Relaxed crystal structures

AgSi4As3 (P-43m), relaxed in r2SCAN:
{"group": "P-43m", "cell": {"a": 5.623}, "sites": [["Ag", "1a", 0, 0, 0], ["As", "3c", 0, 0.5, 0.5], ["Si", "4e", 0.2383, 0.2383, 0.2383]]}

AgGaGeSiAs4 (I-4), relaxed in r2SCAN:
{"group": "I-4", "cell": {"a": 5.711, "c": 11.242}, "sites": [["Ag", "2a", 0, 0, 0], ["Ga", "2c", 0, 0.5, 0.25], ["Ge", "2b", 0, 0, 0.5], ["Si", "2d", 0, 0.5, 0.75], ["As", "8g", 0.2641, 0.2477, 0.1279]]}

AgGa2Si2As5 (C2), relaxed in r2SCAN:
{"group": "I2", "cell": {"a": 9.005, "b": 5.678, "c": 8.777, "beta": 88.54}, "sites": [["Ag", "2a", 0, 0, 0], ["Si", "4c", 0.1968, -0.0127, 0.3967], ["Ga", "4c", 0.6023, 0.0079, 0.1976], ["As", "2b", 0, 0.235, 0.5], ["As", "4c", 0.2059, 0.2717, 0.9023], ["As", "4c", 0.6108, 0.2356, 0.7024]]}

AgAl2Si2As5 (C2), relaxed in r2SCAN:
{"group": "I2", "cell": {"a": 9.016, "b": 5.677, "c": 8.765, "beta": 88.1}, "sites": [["Ag", "2a", 0, 0, 0], ["Si", "4c", 0.197, -0.0146, 0.3964], ["Al", "4c", 0.602, 0.0043, 0.1982], ["As", "2b", 0, 0.2328, 0.5], ["As", "4c", 0.2087, 0.2724, 0.9015], ["As", "4c", 0.6111, 0.2337, 0.7028]]}

AgGa2Ge2As5 (C2), relaxed in r2SCAN:
{"group": "I2", "cell": {"a": 9.083, "b": 5.747, "c": 8.959, "beta": 89.27}, "sites": [["Ag", "2a", 0, 0, 0], ["Ge", "4c", 0.1976, -0.0175, 0.3981], ["Ga", "4c", 0.6029, 0.0024, 0.198], ["As", "2b", 0, 0.2419, 0.5], ["As", "4c", 0.2038, 0.2594, 0.897], ["As", "4c", 0.6032, 0.2323, 0.6997]]}

AgAl2Ge2As5 (C2), relaxed in r2SCAN:
{"group": "I2", "cell": {"a": 9.092, "b": 5.746, "c": 8.944, "beta": 88.88}, "sites": [["Ag", "2a", 0, 0, 0], ["Ge", "4c", 0.1978, -0.0189, 0.3976], ["Al", "4c", 0.6027, -0.0008, 0.1982], ["As", "2b", 0, 0.2398, 0.5], ["As", "4c", 0.2063, 0.2604, 0.8963], ["As", "4c", 0.6034, 0.2308, 0.6999]]}

AgGa2Si2As5 (Cc), relaxed in r2SCAN:
{"group": "Cc", "cell": {"a": 6.921, "b": 19.891, "c": 6.928, "beta": 110.09}, "sites": [["Ag", "4a", 0, 0.8533, 0], ["Ga", "4a", -0.0065, 0.4469, 0.0008], ["Ga", "4a", -0.0096, 0.6493, 0.0131], ["Si", "4a", -0.0058, 0.0522, 0], ["Si", "4a", -0.0117, 0.2492, 0.0022], ["As", "4a", 0.1139, 0.0415, 0.3638], ["As", "4a", 0.117, 0.2533, 0.3735], ["As", "4a", 0.1251, 0.4512, 0.3836], ["As", "4a", 0.1116, 0.6552, 0.3835], ["As", "4a", 0.113, 0.8491, 0.3887]]}

AgGa2Si2As5 (P21), relaxed in r2SCAN:
{"group": "P2_1", "cell": {"a": 6.886, "b": 6.568, "c": 10.495, "beta": 109.19}, "sites": [["Ag", "2a", 0.2282, 0, 0.7964], ["Ga", "2a", 0.4229, 0.0001, 0.202], ["Ga", "2a", 0.6431, -0.0114, 0.6057], ["Si", "2a", 0.847, -0.009, 0.0021], ["Si", "2a", 0.0267, -0.0105, 0.3957], ["As", "2a", 0.2344, 0.3861, 0.8037], ["As", "2a", 0.4132, 0.3718, 0.1895], ["As", "2a", 0.6422, 0.3671, 0.5944], ["As", "2a", 0.8371, 0.3545, -0.0049], ["As", "2a", 0.037, 0.3529, 0.4151]]}

AgGaSi2As4 (Pc), relaxed in r2SCAN:
{"group": "Pn", "cell": {"a": 7.967, "b": 6.828, "c": 6.567, "beta": 90.09}, "sites": [["Ag", "2a", 0.75, 0.342, 0], ["Ga", "2a", 0.4971, 0.8415, -0.0082], ["Si", "2a", 0.2478, 0.316, -0.0107], ["Si", "2a", 0.0006, 0.8308, -0.0096], ["As", "2a", 0.7426, 0.3498, 0.3851], ["As", "2a", 0.5059, 0.8438, 0.3694], ["As", "2a", 0.2549, 0.3118, 0.3524], ["As", "2a", -0.0088, 0.8255, 0.354]]}

AgAl2Si2As5 (P21), relaxed in r2SCAN:
{"group": "P2_1", "cell": {"a": 6.89, "b": 6.568, "c": 10.496, "beta": 109.16}, "sites": [["Ag", "2a", 0.2296, 0, 0.7952], ["Al", "2a", 0.4251, -0.0003, 0.2012], ["Al", "2a", 0.6421, -0.0098, 0.6056], ["Si", "2a", 0.8479, -0.0078, 0.0023], ["Si", "2a", 0.0276, -0.0091, 0.3958], ["As", "2a", 0.2319, 0.3872, 0.8033], ["As", "2a", 0.4092, 0.3707, 0.189], ["As", "2a", 0.6419, 0.3686, 0.5945], ["As", "2a", 0.8367, 0.3552, -0.0048], ["As", "2a", 0.0391, 0.3539, 0.4162]]}
